Relaxed surfaces of AgFeW2O8 (P2/c)

Miller indices refer to the conventional cell with roughly a = 10.1 Å, b = 5.8 Å, c = 5.0 Å, beta = 90.3°. A slab's termination, or an adsorbate's site, needn't be the most stable one. Unless it was free, the lattice is the bulk crystal's, which may come from another functional.

A (100) slab with NH3 added as an adsorbate (4 Ag, 4 Fe, 3 H, 1 N, 32 O and 8 W atoms), relaxed in r2SCAN+U with the first 14 atoms held:
52
Lattice="7.6019 0 0 -1.1269 7.5179 0 0 0 24.8324" pbc="T T F"
Ag 3.194 2.105 6.421
Ag 6.43 5.868 6.421
O 6.684 0.003 7.63
O 1.744 0.885 7.634
O 2.32 3.762 7.629
O 4.983 4.644 7.633
O 4.877 1.99 7.9
O -0.338 3.227 7.918
O 0.512 5.749 7.9
O 2.899 6.986 7.918
W 5.437 0.254 8.792
W 5.471 3.51 8.849
W 1.073 4.013 8.791
W 1.106 7.268 8.849
O 3.493 0.742 9.939
O 6.185 1.699 9.913
O 6.729 4.5 9.938
O 1.826 5.457 9.912
O 1.386 2.687 10.079
O 4.079 3.636 10.087
O 4.624 6.445 10.081
O -0.287 7.395 10.084
Fe 3.317 5.342 11.148
Fe 0.075 1.593 11.153
Fe 3.172 2.199 11.187
Fe 6.399 5.961 11.178
O 6.772 0.157 12.243
O 2.413 3.897 12.233
O 1.864 1.089 12.264
O 5.104 4.855 12.267
O 4.657 2.108 12.437
O -0.252 3.038 12.404
O 0.292 5.843 12.405
O 2.985 6.807 12.389
W 5.385 0.258 13.494
W 1.039 4.019 13.494
W 1.065 7.261 13.52
W 5.426 3.534 13.551
O 3.598 0.54 14.43
O 6.854 4.301 14.427
O 1.656 5.529 14.383
O 5.966 1.781 14.451
O 1.54 2.87 14.695
O 4.204 3.813 14.746
O 4.766 6.619 14.661
O -0.146 7.484 14.735
Ag 0.076 1.656 15.87
Ag 3.373 5.265 16.089
H 3.449 0.065 16.404
H 1.225 6.56 17.041
N 2.2 6.833 17.091
H 2.394 7.188 18.017

A (100) slab (4 Ag, 4 Fe, 32 O and 8 W atoms), relaxed in r2SCAN+U with the first 14 atoms held:
48
Lattice="7.6019 0 0 -1.1269 7.5179 0 0 0 24.8324" pbc="T T F"
Ag 3.194 2.105 6.421
Ag 6.43 5.868 6.421
O 6.684 0.003 7.63
O 1.744 0.885 7.634
O 2.32 3.762 7.629
O 4.983 4.644 7.633
O 4.877 1.99 7.9
O -0.338 3.227 7.918
O 0.512 5.749 7.9
O 2.899 6.986 7.918
W 5.437 0.254 8.792
W 5.471 3.51 8.849
W 1.073 4.013 8.791
W 1.106 7.268 8.849
O 3.492 0.741 9.938
O 6.189 1.697 9.912
O 6.73 4.5 9.938
O 1.825 5.456 9.912
O 1.388 2.687 10.08
O 4.077 3.633 10.085
O 4.625 6.447 10.08
O -0.287 7.392 10.086
Fe 0.08 1.588 11.153
Fe 3.163 2.198 11.181
Fe 3.318 5.347 11.153
Fe 6.4 5.957 11.182
O 6.768 0.154 12.247
O 2.403 3.912 12.247
O 1.854 1.099 12.254
O 5.092 4.858 12.254
O 4.653 2.089 12.423
O -0.25 3.046 12.394
O 0.29 5.848 12.422
O 2.988 6.805 12.395
W 5.374 0.278 13.482
W 5.405 3.533 13.545
W 1.009 4.037 13.482
W 1.041 7.292 13.545
O 3.579 0.558 14.417
O 5.967 1.798 14.433
O 6.817 4.317 14.416
O 1.603 5.556 14.432
O 0.921 0.025 14.706
O 1.498 2.903 14.697
O 4.158 3.784 14.706
O 4.736 6.662 14.698
Ag 0.049 1.69 15.909
Ag 3.286 5.449 15.909
